Computed properties of Ga2AlAsSeS2 (Cm)

This crystal was built from Ga2AlAsSe3 (Cm; itself a constructed crystal) by replacing 66.7% of the Se by S in an ordered pattern.

Structure relaxed by HSE06 in our DFT code. Also run on that structure: LDA+SOC (GPAW). Relaxed separately: r2SCAN (our DFT code) and the machine-learned potential PET-OMAD-S.

Computing times, on virtual CPUs of a shared AMD EPYC server
Method | k-points | One run
HSE06 (our DFT code) | 4×4×3 | 87 s on 1 CPU
r2SCAN (our DFT code) | 7×7×4 | 96 s on 1 CPU
LDA+SOC (GPAW) | 7×7×4 | not given
TASK (GPAW) | 7×7×4 | not given
PBE0-1/3 (our DFT code) | 4×4×3 | 1.7 min on 1 CPU
PET-OMAD-S | n/a | under 1 s on 1 CPU
One run is the wall time to compute the 7-atom cell from scratch, at fixed geometry with those k-points, plus any analysis of its bands, orbitals and charges, which differs between methods. Semilocal runs correct the energies, forces and stresses of HSE06 (our DFT code) and PBE0-1/3 (our DFT code) for a coarse k-mesh, and a single run's time leaves them out.

The formation energy's elemental references include the S8 molecule. The HSE06 k-mesh is coarse, which can put its gap about 0.05 eV off.

Monoclinic, Cm (No. 8), with a = 13.005 Å, b = 3.792 Å, c = 6.694 Å, β = 100.0°
Al 2a (0.7749, 0, 0.238)
Ga 2a (0.9992, 0, 0.996), 2a (0.5057, 0, 0.495)
As 2a (0.5818, 0, 0.188)
Se 2a (0.8169, 0, 0.918)
S 2a (0.3249, 0, 0.437), 2a (0.0638, 0, 0.686)

Al has 1 As at 2.48, 2 S at 2.34 and 1 Se at 2.31 Å.

Property | HSE06 | r2SCAN | LDA+SOC | PET-OMAD-S
Band gap (eV) | 1.16 | 0.68 | 0.02 | n/a
Formation energy (eV/atom) | −0.755 | −0.781 | n/a | −0.619
Volume per atom (Å³) | 23.22 | 23.00 | n/a | 22.58
Harmonic-mean electron mass (m_e) | n/a | 0.180 | n/a | n/a

In HSE06 the gap is indirect. PBE0-1/3 typically makes a semiconductor's gap 1.1 eV too wide. The hybrid PBE0-1/3 in our DFT code disagrees on the band gap, giving 2.45 eV.

At 0 K, HSE06 finds no imaginary vibration at the zone centre, though PET-OMAD-S finds a vibration that is very soft or unstable. Its HSE06 energy of mixing from Ga2AlAsSe3 and Ga2AlAsS3 in the Cm structure is +12 meV/atom.